Relaxed point defects in CdZn3Se4 (P-43m)

Each is one defect in a periodic cell, named by the atoms that it adds and removes. Nearby atoms may have rearranged, and its site needn't be the most stable one. Unless it was free, the lattice is the bulk crystal's, which may come from another functional.

One interstitial Pd atom (Cd8PdSe32Zn24), relaxed in r2SCAN with the lattice free:
65
Lattice="-11.5867 0.0149 -0.0167 0.0167 -0.0149 11.5867 11.5884 11.5651 11.5884" pbc="T T T"
Se -9.919 1.359 1.628
Zn -2.881 0.001 2.871
Zn 0.039 2.88 2.883
Se -1.504 1.523 4.249
Se -7.253 1.526 4.294
Cd 0.009 0.012 5.763
Zn -2.884 2.905 5.761
Zn 2.901 2.89 5.788
Se -10.057 1.513 7.275
Se -4.25 1.528 7.297
Se -7.291 4.29 7.274
Se -1.514 4.288 7.273
Zn 0.01 2.906 8.646
Zn 2.971 5.869 8.624
Zn -8.676 0.001 8.666
Zn -5.786 2.905 8.663
Zn -2.889 5.803 8.658
Se 1.561 4.316 9.942
Se -7.298 1.523 10.043
Se -1.513 1.512 10.034
Se -4.274 4.288 10.033
Se -1.505 7.312 10.042
Se 4.31 7.322 10.072
Cd -5.784 0.012 11.556
Cd 0.053 0.057 11.599
Zn -8.664 2.88 11.586
Zn -2.901 2.906 11.557
Cd -5.776 5.792 11.561
Cd 0.011 5.805 11.558
Zn 2.892 8.691 11.569
Zn 8.717 8.692 11.572
Pd 0.385 3.05 11.932
Se -4.256 1.498 13.077
Se -7.277 4.275 13.078
Se -1.605 4.316 13.108
Se 1.536 7.294 13.083
Se 7.328 7.306 13.08
Se 4.335 10.022 13.08
Se -1.485 10.083 13.063
Zn -5.759 2.89 14.448
Zn 0.022 8.691 14.439
Zn 2.918 5.771 14.465
Zn -2.923 5.869 14.518
Zn 5.832 8.659 14.478
Zn 3.063 11.431 14.61
Se -4.256 4.275 15.842
Se 1.547 4.26 15.857
Se -1.475 7.322 15.857
Se 4.305 7.286 15.852
Se 1.533 10.022 15.882
Se 7.337 10.052 15.855
Cd -5.766 5.791 17.351
Cd 0.031 5.778 17.358
Zn 2.931 8.659 17.379
Zn 8.718 8.68 17.378
Cd 5.842 11.563 17.389
Se 1.533 7.306 18.875
Se 7.335 7.291 18.882
Se -1.483 10.068 18.866
Se 4.308 10.052 18.884
Zn 8.702 11.549 20.249
Zn 0.025 8.692 20.264
Zn 5.831 8.68 20.265
Se 1.532 10.068 21.649
Se 7.336 10.053 21.651
